Relaxed structures from a DFT study of these cases:
- an O vacancy with added H near the interface of amorphous HfO2 on amorphous InGaZn4O7
- an O vacancy near the interface of amorphous HfO2 on amorphous InGaZn4O7

They can include metastable forms and reference structures, such as a clean host or a free molecule. Learned potentials proposed many of the starting structures, and made any amorphous part.

A periodic cell (Ga11HHf40In11O156Zn44, charge +3), relaxed in HSE06:
263
Lattice="11 0 0 0 11 0 0 0 26.5684" pbc="T T T"
O 4.353 8.582 0.19
O 10.935 7.08 0.53
O 2.944 6.435 0.62
O 9.695 9.46 0.829
In 1.435 2.455 0.88
O 6.736 8.934 0.934
Zn 0.16 10.737 1.042
Zn 7.317 7.065 1.117
O 6.141 5.516 1.315
Zn 5.862 1.768 1.471
O 1.259 4.429 1.476
Zn 2.816 8.32 1.459
O 5.113 10.953 1.544
O 1.823 9.915 1.564
In 7.967 10.462 1.559
O 10.829 1.53 2.008
Zn 4.376 5.957 1.968
Zn 3.273 0.013 2.247
O 7.787 1.391 2.233
Zn 10.153 7.86 2.189
O 2.579 1.821 2.51
Zn 5.518 9.1 2.533
O 5.32 3.223 2.582
O 8.84 4.072 2.696
Zn 6.861 4.333 2.719
Ga 9.263 2.315 2.754
O 8.405 7.194 2.783
O 4.211 7.759 2.87
Zn 1.421 5.107 3.247
O 3.402 5.385 3.629
O 7.018 9.92 3.589
O 0.061 6.442 3.674
Zn 0.935 1.792 3.75
In 3.686 3.172 3.771
O 10.222 9.099 3.931
In 8.998 5.641 4.139
O 3.935 10.501 4.081
Zn 5.73 0.156 4.443
Zn 8.171 8.589 4.403
O 9.908 1.821 4.488
O 1.676 3.475 4.474
O 7.038 4.829 4.64
Ga 3.615 7.033 4.56
O 2.15 8.276 4.623
Zn 10.092 10.881 4.704
Ga 0.359 7.874 4.801
O 1.211 0.242 5.133
O 4.976 2.019 5.054
Ga 2.664 9.963 5.227
Zn 6.316 3.32 5.517
O 8.231 7.129 5.682
O 4.991 7.333 5.732
O 9.983 4.883 5.888
Zn 0.978 4.582 5.976
Zn 9.499 2.984 6.1
Zn 6.47 6.086 6.102
O 8.862 10.411 6.123
O 2.263 5.984 6.368
O 5.939 10.798 6.443
O 0.031 7.87 6.606
Ga 1.129 1.257 6.707
Zn 4.602 1.291 6.799
O 7.7 2.373 6.768
Zn 5.284 8.927 6.782
Ga 7.627 0.471 6.948
O 5.306 4.434 6.927
O 0.357 2.878 6.994
O 3.187 9.411 6.954
In 9.404 6.469 7.333
Zn 10.102 9.495 7.321
O 2.803 1.051 7.439
Zn 3.644 5.212 7.481
Zn 1.944 7.576 7.582
O 0.173 0.113 7.801
O 7.561 5.462 8.032
O 6.259 8.277 8.414
In 6.523 3.587 8.467
Ga 2.564 10.374 8.531
O 5.149 1.972 8.579
O 9.305 8.305 8.707
O 7.661 0.211 8.755
Zn 0.521 3.805 8.791
O 10.531 5.485 8.836
O 2.499 4.062 8.933
O 3.483 6.805 8.877
O 1.49 8.908 9.03
Zn 3.227 2.282 9.261
Zn 5.706 0.41 9.532
Ga 0.195 0.816 9.52
Zn 4.552 8.296 9.486
In 6.645 6.372 9.643
O 4.129 10.185 9.664
In 7.651 9.277 9.757
O 2.001 0.706 9.865
O 10.639 2.477 9.937
O 5.272 4.812 10.073
In 10.782 8.768 10.221
In 3.227 5.417 10.424
O 10.068 10.745 10.425
Zn 8.165 1.264 10.48
O 7.279 3.025 10.481
Ga 10.061 5.811 10.553
O 6.034 7.916 10.926
O 8.235 6.026 11.013
O 6.813 10.848 11.054
O 3.862 2.1 11.192
O 0.373 7.007 11.208
Zn 5.468 3.258 11.388
O 8.868 8.749 11.429
In 3.319 0.018 11.572
Zn 8.248 4.192 11.81
O 10.241 4.47 11.823
Zn 10.588 2.562 11.885
O 3.611 6.893 12.04
Zn 2.073 8.113 12.046
O 2.207 4.635 12.108
O 1.579 9.959 12.066
Zn 9.336 10.447 12.256
O 8.974 1.402 12.402
Zn 2.526 2.728 12.541
Ga 5.093 7.876 12.514
Zn 8.062 7.469 12.638
O 4.557 9.636 12.734
Zn 0.553 5.681 12.868
Zn 6.299 10.55 12.883
O 5.017 3.993 13.172
O 0.796 1.988 13.315
Zn 3.451 5.278 13.535
O 3.44 0.95 13.622
O 6.193 1.416 13.553
O 7.938 3.748 13.692
O 9.504 6.77 13.726
O 6.206 6.933 13.687
Zn 0.997 10.962 13.701
Ga 7.922 1.909 13.836
O 1.489 7.559 13.769
O 7.362 9.298 13.98
O 10.136 10.065 13.972
Zn 10.72 8.233 14.131
Zn 6.397 4.901 14.257
Hf 4.659 2.333 14.584
O 2.836 3.336 14.641
O 0.272 4.971 14.646
Zn 3.899 10.392 14.758
H 8.951 3.622 14.941
Hf 0.847 3.136 15.125
O 3.198 6.052 15.335
O 4.378 8.582 15.299
O 1.859 10.08 15.276
O 8.355 1.111 15.504
Hf 9.61 5.903 15.548
Hf 8.631 9.997 15.463
Hf 6.443 7.847 15.601
Hf 2.369 7.907 15.554
O 9.528 3.647 15.749
O 7.405 5.744 15.776
O 5.215 3.978 15.893
O 0.279 7.415 16.032
O 8.597 7.954 16.008
O 4.917 0.963 16.072
O 0.22 1.584 16.255
O 6.782 9.747 16.515
O 10.2 9.861 16.686
Hf 3.417 4.721 16.822
O 1.734 3.687 16.901
O 5.414 6.921 17.161
Hf 1.101 10.633 17.157
Hf 9.211 2.081 17.257
Hf 6.516 4.982 17.505
O 2.461 8.81 17.453
Hf 5.973 0.251 17.575
O 9.728 6.009 17.593
Hf 10.28 7.973 17.742
O 7.801 3.518 17.942
O 2.291 0.935 17.997
O 2.912 6.17 18.17
O 10.312 3.424 18.35
O 7.878 0.731 18.37
O 10.528 0.897 18.415
O 4.804 4.273 18.37
Hf 4.059 7.869 18.436
Hf 1.084 2.425 18.489
O 4.845 9.957 18.611
O 8.666 8.721 18.792
O 0.257 9.52 18.817
O 7.43 5.989 18.97
O 5.383 1.587 19.222
Hf 9.189 4.915 19.286
O 2.32 3.81 19.378
O 0.504 7.123 19.388
Hf 9.46 10.57 19.574
O 5.566 7.634 19.834
Hf 4.207 3.302 20.067
Hf 1.81 5.668 20.078
O 2.951 7.62 20.347
Hf 7.632 7.748 20.26
O 2.467 10.342 20.401
Hf 4.411 10.949 20.369
O 0.813 2.004 20.51
Hf 1.141 8.793 20.493
Hf 7.174 1.983 20.584
O 10.883 4.729 20.641
O 8.533 3.589 20.651
O 9.022 1.144 20.785
O 8.985 6.434 20.872
O 3.487 1.621 21.1
O 5.898 3.539 21.079
O 3.601 5.083 21.14
O 10.956 10.398 21.111
O 6.278 0.283 21.233
O 8.543 9.456 21.157
Hf 10.215 2.706 21.483
Hf 4.705 7.44 21.685
Hf 1.68 0.676 21.812
O 4.61 9.526 21.852
O 10.924 8.012 22.098
O 1.404 6.029 22.198
O 6.693 8.096 22.161
Hf 10.181 5.893 22.42
O 5.746 5.941 22.619
O 7.437 2.319 22.681
Hf 9.8 9.827 22.805
O 10.92 1.234 22.868
O 1.779 9.673 22.893
Hf 6.371 10.087 22.876
O 1.772 3.373 23.008
Hf 6.515 4.113 23.012
O 10.266 3.924 23.106
Hf 3.003 4.8 23.12
O 3.497 7.241 23.302
O 8.245 5.493 23.395
Hf 1.457 7.707 23.537
O 8.191 10.849 23.504
O 2.38 1.021 23.742
O 4.605 3.542 23.653
O 8.777 8.281 23.804
Hf 7.086 7.086 24.093
O 5.639 0.527 24.197
Hf 0.557 2.482 24.467
O 10.886 6.675 24.451
O 5.867 8.806 24.537
O 10.865 9.547 24.617
Hf 7.709 1.48 24.664
O 2.391 5.737 24.829
Hf 4.026 1.927 24.88
Zn 9.154 4.127 24.867
Hf 1.857 10.443 24.939
O 9.524 2.055 24.974
O 7.226 3.583 24.952
O 5.567 6.065 25.212
O 2.195 8.45 25.275
Hf 3.911 7.176 25.461
O 2.388 2.888 25.649
Hf 9.819 8.076 25.646
O 10.965 4.079 25.699
O 3.625 0.05 25.771
O 8.154 6.99 25.899
O 0.796 0.842 25.996
Hf 5.48 10.155 26.15
O 7.251 0.293 26.263
O 5.197 2.55 26.336
Zn 5.934 4.388 26.271
Hf 1.081 5.596 26.426

A periodic cell (Ga11HHf40In11O156Zn44, charge +1), relaxed in HSE06:
263
Lattice="11 0 0 0 11 0 0 0 26.5684" pbc="T T T"
O 4.381 8.592 0.099
O 10.934 7.11 0.533
O 2.935 6.458 0.638
In 1.5 2.493 0.842
O 6.75 8.945 0.919
O 9.71 9.488 0.871
Zn 7.335 7.083 1.108
Zn 0.156 10.778 1.052
O 6.161 5.526 1.32
Zn 5.887 1.768 1.443
Zn 2.862 8.356 1.432
O 1.276 4.452 1.454
O 1.866 9.956 1.457
O 5.154 10.954 1.507
In 7.967 10.482 1.563
O 10.878 1.57 2.01
Zn 4.411 6.009 1.972
Zn 3.317 0.043 2.176
O 7.825 1.409 2.248
Zn 10.158 7.898 2.183
O 2.631 1.85 2.471
Zn 5.525 9.129 2.514
O 5.396 3.203 2.605
O 8.886 4.093 2.684
Zn 6.907 4.345 2.713
Ga 9.303 2.334 2.75
O 8.423 7.21 2.785
O 4.212 7.79 2.869
Zn 1.466 5.137 3.212
O 3.448 5.392 3.602
O 7.037 9.932 3.582
Zn 0.982 1.816 3.723
O 0.104 6.469 3.667
In 3.738 3.184 3.754
O 10.25 9.131 3.931
O 3.962 10.552 4.031
In 9.04 5.664 4.128
Zn 5.759 0.169 4.446
O 1.723 3.497 4.435
Zn 8.195 8.625 4.417
O 9.947 1.843 4.489
O 7.089 4.84 4.637
Ga 3.6 7.015 4.604
O 2.173 8.322 4.595
Zn 10.121 10.909 4.722
Ga 0.39 7.909 4.791
O 1.259 0.274 5.11
O 5.01 2.044 5.065
Ga 2.716 9.997 5.194
Zn 6.369 3.329 5.522
O 8.276 7.153 5.677
O 5.032 7.352 5.707
Zn 1.036 4.632 5.92
O 10.036 4.909 5.865
Zn 9.553 3.009 6.102
Zn 6.512 6.112 6.083
O 8.886 10.4 6.122
O 2.362 6.046 6.237
O 5.975 10.803 6.431
O 0.076 7.899 6.6
Ga 1.182 1.29 6.68
Zn 4.667 1.298 6.808
O 7.758 2.377 6.765
Zn 5.294 8.913 6.845
O 0.449 2.932 6.943
O 5.366 4.467 6.921
O 3.241 9.451 6.918
Ga 7.658 0.466 6.964
In 9.458 6.506 7.321
O 2.851 1.077 7.427
Zn 3.708 5.285 7.446
Zn 10.142 9.523 7.355
Zn 2.008 7.644 7.558
O 0.14 0.21 7.755
O 7.636 5.486 8.014
O 6.265 8.297 8.439
In 6.576 3.632 8.475
Ga 2.658 10.422 8.523
O 5.228 1.996 8.566
Zn 0.623 3.833 8.74
O 10.677 5.535 8.742
O 7.684 0.204 8.77
O 3.518 6.848 8.761
O 9.354 8.357 8.76
O 2.587 4.116 8.922
O 1.49 9.027 8.948
Zn 3.318 2.339 9.249
Ga 0.246 0.874 9.476
Zn 5.773 0.457 9.596
In 6.734 6.456 9.61
Zn 4.56 8.289 9.684
O 4.189 10.228 9.659
O 10.636 2.533 9.833
O 2.048 0.773 9.852
In 7.689 9.302 9.857
O 5.385 4.878 10.087
In 10.862 8.881 10.263
In 3.338 5.525 10.396
O 10.096 10.856 10.434
Zn 8.281 1.295 10.487
O 7.369 3.054 10.464
Ga 10.259 5.873 10.467
O 8.421 6.055 10.892
O 6.241 8.004 10.941
O 4.003 2.138 11.135
O 0.468 7.096 11.127
O 6.936 10.953 11.119
Zn 5.568 3.312 11.442
O 8.983 8.814 11.54
In 3.348 0.046 11.576
O 3.754 7.322 11.57
Zn 8.425 4.221 11.659
O 10.441 4.513 11.716
Zn 10.672 2.573 11.79
O 1.593 9.935 12.018
O 2.433 4.762 12.112
Zn 2.053 8.072 12.069
Zn 9.47 10.546 12.304
Zn 2.649 2.765 12.425
O 9.076 1.486 12.488
Zn 8.315 7.296 12.546
Ga 5.192 8.008 12.569
O 4.75 9.806 12.626
O 0.956 1.926 13.021
Zn 0.672 5.501 12.966
Zn 6.411 10.8 12.973
O 5.125 4.054 13.245
O 6.53 7.032 13.449
O 3.599 0.93 13.57
O 6.38 1.68 13.624
O 8.18 3.999 13.583
O 1.519 7.228 13.712
Zn 1.144 10.883 13.734
Zn 3.438 5.03 13.814
O 9.564 6.494 13.883
Ga 8.129 2.169 13.969
Zn 6.509 5.087 13.998
O 10.218 9.834 13.967
Zn 10.76 7.936 14.318
O 2.888 3.221 14.413
H 0.485 4.675 14.403
O 7.123 9.614 14.395
Zn 4.106 10.262 14.599
Hf 4.727 2.295 14.669
O 4.5 8.176 14.672
Hf 0.99 2.684 15.038
O 2.214 9.792 15.021
Hf 9.229 5.028 15.335
Hf 2.577 7.759 15.42
Hf 8.839 10.11 15.387
O 8.468 1.109 15.475
O 3.051 5.799 15.544
Hf 6.508 7.817 15.541
O 0.817 0.827 15.575
O 10.135 3.173 15.601
O 7.282 5.875 15.624
O 4.956 0.718 15.999
O 4.977 3.784 16.113
O 0.622 7.886 16.142
O 8.466 8.227 16.139
O 7.856 3.682 16.215
O 1.797 3.328 16.813
O 10.197 9.9 16.809
Hf 1.286 10.296 16.924
O 5.377 6.604 17.014
O 5.872 9.131 17.006
O 9.752 5.872 17.073
Hf 3.345 4.646 17.186
O 2.885 8.774 17.227
Hf 8.849 2.23 17.279
Hf 6.567 4.768 17.415
Hf 10.152 7.855 17.514
Hf 5.783 0.066 17.678
O 2.075 0.722 18.028
O 7.763 0.347 18.069
O 10.388 1.001 18.145
Hf 4.455 7.933 18.197
O 10.208 3.474 18.317
O 2.994 6.274 18.405
Hf 0.971 2.306 18.495
O 7.386 3.011 18.474
O 4.888 4.308 18.547
O 0.423 9.296 18.707
O 7.668 5.933 18.775
O 8.791 8.666 18.891
O 4.71 9.937 18.968
O 5.232 1.523 19.227
O 2.327 3.859 19.192
O 0.151 6.662 19.164
Hf 9.519 5.144 19.255
Hf 9.484 10.597 19.338
O 5.596 7.48 19.848
Hf 4.163 3.32 20.128
Hf 1.786 5.707 20.1
Hf 7.663 7.709 20.265
Hf 7.181 2.169 20.387
O 8.963 1.226 20.467
O 0.678 2.039 20.495
Hf 1.149 8.928 20.501
Hf 4.408 0.035 20.58
O 8.576 3.803 20.607
O 2.429 10.439 20.597
O 2.692 7.585 20.695
O 10.931 4.675 20.782
O 8.983 6.464 20.97
O 10.83 10.428 20.987
O 3.397 1.727 21.189
O 5.852 3.511 21.158
O 3.509 4.984 21.222
O 8.342 9.564 21.216
O 6.279 0.485 21.309
Hf 10.031 2.757 21.516
Hf 4.7 7.416 21.704
Hf 1.605 0.834 21.872
O 4.726 9.494 21.891
O 10.96 7.992 22.025
O 6.718 8.002 22.142
O 1.371 5.914 22.335
Hf 10.178 5.879 22.5
O 7.766 2.479 22.627
O 5.749 5.917 22.648
Hf 6.646 10.034 22.671
Hf 9.9 9.856 22.799
O 10.805 1.176 22.899
O 1.687 3.163 22.906
O 1.569 9.723 22.933
Hf 6.543 4.104 23.014
O 10.261 3.91 23.193
Hf 2.879 4.62 23.157
O 3.556 7.299 23.367
Hf 1.52 7.693 23.447
O 8.256 5.479 23.476
O 8.308 10.89 23.522
O 4.593 3.511 23.647
O 2.388 0.965 23.779
O 8.838 8.272 23.751
Hf 7.105 7.106 24.102
O 5.723 0.624 24.185
Hf 0.477 2.46 24.502
O 10.935 6.728 24.455
O 6.079 8.912 24.474
Hf 7.726 1.476 24.637
O 10.778 9.679 24.71
O 2.417 5.674 24.84
Hf 4.07 1.879 24.857
Zn 9.113 4.126 24.914
O 7.168 3.548 24.969
Hf 1.834 10.425 24.984
O 9.515 2.083 25.105
O 5.595 6.113 25.248
O 2.135 8.414 25.251
Hf 3.887 7.132 25.462
O 2.367 2.913 25.552
Hf 9.847 8.116 25.632
O 3.664 0.018 25.743
O 10.957 4.112 25.715
O 8.181 7.035 25.901
O 0.814 0.875 26.03
Hf 5.545 10.159 26.059
O 7.276 0.338 26.277
Zn 5.894 4.391 26.272
O 5.096 2.591 26.385
Hf 1.072 5.63 26.409

A periodic cell (Ga11HHf40In11O156Zn44, charge +2, net moment 1 μB), relaxed in HSE06:
263
Lattice="11 0 0 0 11 0 0 0 26.5684" pbc="T T T"
O 4.38 8.584 0.073
O 10.926 7.112 0.537
O 2.931 6.446 0.621
In 1.498 2.509 0.834
O 6.738 8.952 0.927
O 9.7 9.492 0.889
Zn 7.326 7.095 1.121
Zn 0.132 10.797 1.058
O 6.153 5.539 1.318
O 1.259 4.461 1.447
Zn 2.858 8.361 1.405
O 1.874 9.977 1.353
Zn 5.88 1.779 1.451
O 5.155 10.962 1.502
In 7.956 10.489 1.574
O 10.871 1.582 2.009
Zn 4.401 6.016 1.969
Zn 3.309 0.053 2.148
O 7.816 1.421 2.247
Zn 10.155 7.902 2.193
O 2.627 1.859 2.46
Zn 5.512 9.143 2.528
O 5.387 3.223 2.597
Ga 9.295 2.348 2.749
O 8.881 4.107 2.683
Zn 6.904 4.36 2.711
O 8.416 7.222 2.792
O 4.191 7.803 2.852
Zn 1.459 5.151 3.204
O 3.439 5.407 3.6
O 7.029 9.943 3.586
Zn 0.976 1.833 3.715
In 3.732 3.196 3.748
O 0.1 6.487 3.668
O 10.245 9.148 3.937
O 3.959 10.564 4.008
In 9.039 5.674 4.13
Zn 5.754 0.188 4.444
O 1.72 3.511 4.429
Zn 8.19 8.633 4.413
O 9.943 1.863 4.489
O 7.087 4.859 4.632
Ga 3.591 7.033 4.597
O 2.166 8.342 4.588
Zn 10.114 10.929 4.719
Ga 0.386 7.926 4.795
O 1.263 0.296 5.1
O 5.013 2.062 5.059
Ga 2.716 10.017 5.178
Zn 6.367 3.351 5.518
O 8.274 7.169 5.683
O 5.027 7.38 5.696
Zn 1.039 4.651 5.914
O 10.039 4.928 5.869
Zn 9.557 3.027 6.1
Zn 6.508 6.14 6.068
O 8.887 10.434 6.131
O 2.363 6.067 6.237
O 5.978 10.822 6.432
O 0.079 7.919 6.607
Ga 1.192 1.315 6.666
Zn 4.681 1.32 6.806
O 7.759 2.405 6.77
Zn 5.3 8.931 6.844
O 0.456 2.952 6.945
O 5.381 4.504 6.921
O 3.239 9.474 6.906
Ga 7.656 0.493 6.97
In 9.461 6.523 7.324
Zn 10.139 9.546 7.345
O 2.863 1.109 7.417
Zn 3.72 5.316 7.434
Zn 2.006 7.666 7.555
O 0.172 0.218 7.75
O 7.652 5.517 8.04
In 6.606 3.666 8.463
O 6.268 8.323 8.453
Ga 2.656 10.446 8.493
O 5.245 2.036 8.558
Zn 0.642 3.862 8.736
O 10.694 5.562 8.747
O 7.681 0.237 8.779
O 3.534 6.881 8.752
O 9.35 8.391 8.759
O 2.607 4.146 8.934
O 1.513 9.045 8.966
Zn 3.339 2.367 9.214
Ga 0.247 0.908 9.461
Zn 5.788 0.512 9.615
In 6.752 6.505 9.629
O 4.2 10.265 9.64
Zn 4.571 8.325 9.682
O 2.053 0.807 9.832
O 10.647 2.567 9.834
In 7.694 9.35 9.865
O 5.41 4.924 10.113
In 10.855 8.904 10.245
In 3.375 5.579 10.386
O 10.101 10.892 10.426
Zn 8.309 1.337 10.497
O 7.385 3.081 10.454
Ga 10.279 5.887 10.474
O 8.443 6.092 10.898
O 6.251 8.083 10.971
O 6.956 0.012 11.146
O 4.048 2.114 11.12
O 0.473 7.126 11.131
Zn 5.595 3.343 11.427
In 3.319 0.051 11.495
O 8.999 8.855 11.541
O 3.785 7.415 11.562
Zn 8.432 4.247 11.656
O 10.463 4.534 11.737
Zn 10.698 2.588 11.797
Zn 2.052 8.087 12.04
O 1.608 9.959 12.017
O 2.48 4.79 12.09
Zn 2.668 2.829 12.294
Zn 9.472 10.593 12.296
O 9.134 1.53 12.529
Zn 8.338 7.331 12.534
Ga 5.198 8.115 12.602
O 4.748 9.965 12.701
O 1.065 1.89 12.936
Zn 0.683 5.524 12.977
Zn 6.49 10.907 13.015
O 5.116 4.048 13.243
O 8.084 4.11 13.546
O 6.56 7.106 13.453
O 3.708 0.958 13.584
O 1.542 7.273 13.702
Zn 1.107 10.825 13.735
O 6.564 1.739 13.762
Zn 3.407 4.953 13.83
Zn 6.473 5.178 13.909
O 9.612 6.502 13.87
O 10.225 9.844 13.954
Ga 8.377 2.3 14.102
Zn 10.783 7.957 14.321
O 2.988 2.995 14.351
H 0.887 4.717 14.404
O 7.114 9.651 14.428
O 4.518 8.184 14.638
Hf 4.918 2.356 14.732
Zn 4.175 10.238 14.733
Hf 1.001 2.652 14.943
O 10.069 3.2 14.942
O 2.255 9.813 15.021
Hf 9.19 5.064 15.291
Hf 2.597 7.739 15.404
Hf 8.854 10.117 15.389
O 3.077 5.769 15.528
O 0.773 0.823 15.555
O 8.52 1.101 15.606
O 7.258 5.846 15.616
Hf 6.526 7.818 15.559
O 4.977 0.699 16.003
O 5.011 3.796 16.129
O 0.658 7.89 16.136
O 8.473 8.219 16.127
O 7.968 3.657 16.29
O 1.742 3.34 16.733
O 10.223 9.869 16.791
Hf 1.288 10.269 16.909
O 9.785 5.871 17.029
O 5.388 6.604 17.02
O 5.85 9.126 17.012
Hf 3.316 4.636 17.209
O 2.908 8.768 17.204
Hf 8.739 2.123 17.438
Hf 6.575 4.759 17.427
Hf 10.175 7.841 17.512
Hf 5.749 0.043 17.725
O 2.063 0.718 17.991
O 7.71 0.309 18.172
O 10.346 0.962 18.193
O 10.18 3.447 18.196
Hf 4.448 7.912 18.211
O 2.974 6.265 18.383
Hf 0.943 2.281 18.454
O 7.282 2.974 18.523
O 4.87 4.31 18.541
O 7.687 5.904 18.75
O 0.442 9.27 18.714
O 8.799 8.633 18.881
O 4.688 9.907 19.002
O 2.319 3.837 19.129
O 0.145 6.633 19.14
O 5.173 1.498 19.241
Hf 9.54 5.126 19.219
Hf 9.462 10.549 19.424
O 5.605 7.46 19.851
Hf 4.151 3.292 20.118
Hf 1.776 5.684 20.1
Hf 7.669 7.696 20.268
O 8.959 1.228 20.489
O 0.686 2.022 20.461
Hf 7.167 2.162 20.47
Hf 1.157 8.921 20.515
Hf 4.393 0.027 20.611
O 8.612 3.78 20.564
O 2.423 10.438 20.623
O 10.954 4.647 20.738
O 2.697 7.567 20.68
O 8.988 6.438 20.949
O 10.833 10.419 21.005
O 3.396 1.723 21.223
O 5.826 3.535 21.156
O 3.452 4.923 21.221
O 8.346 9.564 21.185
O 6.268 0.479 21.328
Hf 10.065 2.76 21.5
Hf 4.701 7.431 21.711
Hf 1.599 0.842 21.894
O 4.729 9.491 21.915
O 10.957 7.98 22.024
O 6.732 8.001 22.141
O 1.351 5.898 22.329
Hf 10.16 5.884 22.503
O 7.714 2.501 22.618
O 5.726 5.928 22.637
Hf 6.658 10.025 22.685
Hf 9.931 9.866 22.841
O 10.787 1.168 22.896
O 1.634 3.108 22.872
Hf 6.495 4.121 23.034
O 1.519 9.716 22.961
O 10.241 3.92 23.174
Hf 2.824 4.571 23.154
O 3.549 7.328 23.366
O 8.241 5.491 23.473
Hf 1.514 7.675 23.458
O 8.312 10.911 23.503
O 4.56 3.509 23.645
O 2.38 0.94 23.801
O 8.838 8.294 23.758
Hf 7.106 7.114 24.115
O 5.716 0.624 24.187
Hf 0.448 2.446 24.514
O 10.911 6.732 24.454
O 6.092 8.921 24.473
Hf 7.704 1.479 24.639
O 2.39 5.684 24.809
O 10.758 9.709 24.756
Hf 4.061 1.871 24.864
Zn 9.097 4.134 24.906
O 7.154 3.553 24.97
Hf 1.83 10.415 25.035
O 9.495 2.09 25.099
O 5.593 6.102 25.233
O 2.11 8.396 25.264
O 2.354 2.935 25.523
Hf 3.881 7.118 25.451
O 10.944 4.117 25.7
Hf 9.838 8.126 25.653
O 3.666 0.024 25.761
O 8.171 7.047 25.909
O 0.802 0.899 26.036
Hf 5.546 10.159 26.067
O 7.282 0.334 26.271
Zn 5.888 4.391 26.287
O 5.087 2.593 26.386
Hf 1.059 5.636 26.4
